Relaxed structures: Ti6PtGe2

Films of Ti6PtGe2 with (10-10) faces were cut to different thicknesses. Each has the bulk's composition, and bare surfaces. Indices refer to the conventional cell of the ordered crystal (P-62m). The in-plane lattice was held at the bulk's, and all atoms relaxed.

The (10-10) surface of Ti6PtGe2 (P-62m), 6.2 Å film, relaxed in r2SCAN:
9
Lattice="7.1982 0 0 0 3.2914 0 0 0 18.0391" pbc="T T F"
Ti 5.175 0 6.709
Ge 0.037 1.646 7.01
Ti 2.762 1.646 7.162
Ti 0.583 0 9.02
Pt 3.295 0 9.02
Ti 5.369 1.646 9.02
Ti 2.762 1.646 10.877
Ge 0.037 1.646 11.029
Ti 5.175 0 11.33

The (10-10) surface of Ti6PtGe2 (P-62m), 6.2 Å film, relaxed in PBEsol:
9
Lattice="7.1623 0 0 0 3.2459 0 0 0 18.0391" pbc="T T F"
Ti 5.123 0 6.721
Ge 0.031 1.623 6.999
Ti 2.727 1.623 7.176
Ti 0.617 0 9.02
Pt 3.315 0 9.02
Ti 5.373 1.623 9.02
Ti 2.727 1.623 10.863
Ge 0.031 1.623 11.04
Ti 5.123 0 11.318

The (10-10) surface of Ti6PtGe2 (P-62m), 12.4 Å film, relaxed in r2SCAN:
18
Lattice="7.1982 0 0 0 3.2914 0 0 0 24.2419" pbc="T T F"
Ti 5.28 0 6.663
Ge 0.113 1.646 7.014
Ti 2.785 1.646 7.164
Pt 3.451 0 8.921
Ti 5.445 1.646 9.008
Ti 0.62 0 9.088
Ti 2.578 1.646 10.671
Ge 7.132 1.646 11.098
Ti 4.988 0 11.522
Ti 1.389 0 12.72
Ge 3.533 1.646 13.143
Ti 6.177 1.646 13.571
Ti 4.219 0 15.154
Ti 1.846 1.646 15.234
Pt 7.051 0 15.32
Ti 6.384 1.646 17.078
Ge 3.712 1.646 17.228
Ti 1.681 0 17.579

The (10-10) surface of Ti6PtGe2 (P-62m), 12.4 Å film, relaxed in PBEsol:
18
Lattice="7.1623 0 0 0 3.2459 0 0 0 24.2419" pbc="T T F"
Ti 5.218 0 6.692
Ge 0.108 1.623 7.011
Ti 2.749 1.623 7.204
Pt 3.455 0 8.956
Ti 5.445 1.623 9.011
Ti 0.638 0 9.092
Ti 2.559 1.623 10.692
Ge 7.096 1.623 11.1
Ti 4.962 0 11.522
Ti 1.381 0 12.72
Ge 3.515 1.623 13.142
Ti 6.14 1.623 13.55
Ti 4.219 0 15.15
Ti 1.864 1.623 15.231
Pt 7.036 0 15.286
Ti 6.33 1.623 17.038
Ge 3.689 1.623 17.231
Ti 1.637 0 17.55

The (10-10) surface of Ti6PtGe2 (P-62m), 18.6 Å film, relaxed in r2SCAN:
27
Lattice="7.1982 0 0 0 3.2914 0 0 0 30.4448" pbc="T T F"
Ti 5.303 0 6.648
Ge 0.138 1.646 6.995
Ti 2.808 1.646 7.15
Pt 3.477 0 8.907
Ti 5.47 1.646 8.993
Ti 0.645 0 9.072
Ti 2.604 1.646 10.66
Ge 7.152 1.646 11.088
Ti 4.997 0 11.51
Ti 1.431 0 12.69
Ge 3.555 1.646 13.149
Ti 6.183 1.646 13.555
Ti 4.221 0 15.222
Pt 7.149 0 15.222
Ti 1.88 1.646 15.222
Ti 6.183 1.646 16.89
Ge 3.555 1.646 17.296
Ti 1.431 0 17.755
Ti 4.997 0 18.935
Ge 7.152 1.646 19.357
Ti 2.604 1.646 19.785
Ti 0.645 0 21.373
Pt 3.477 0 21.538
Ti 5.47 1.646 21.452
Ti 2.808 1.646 23.295
Ge 0.138 1.646 23.45
Ti 5.303 0 23.797

The (10-10) surface of Ti6PtGe2 (P-62m), 18.6 Å film, relaxed in PBEsol:
27
Lattice="7.1623 0 0 0 3.2459 0 0 0 30.4448" pbc="T T F"
Ti 5.241 0 6.692
Ge 0.132 1.623 7.011
Ti 2.773 1.623 7.201
Pt 3.477 0 8.955
Ti 5.468 1.623 9.012
Ti 0.662 0 9.092
Ti 2.583 1.623 10.693
Ge 7.116 1.623 11.103
Ti 4.973 0 11.524
Ti 1.42 0 12.707
Ge 3.538 1.623 13.158
Ti 6.148 1.623 13.55
Ti 4.206 0 15.222
Pt 7.115 0 15.222
Ti 1.885 1.623 15.222
Ti 6.148 1.623 16.895
Ge 3.538 1.623 17.287
Ti 1.42 0 17.738
Ti 4.973 0 18.921
Ge 7.116 1.623 19.342
Ti 2.583 1.623 19.751
Ti 0.662 0 21.353
Ti 5.468 1.623 21.433
Pt 3.477 0 21.49
Ti 2.773 1.623 23.244
Ge 0.132 1.623 23.434
Ti 5.241 0 23.753
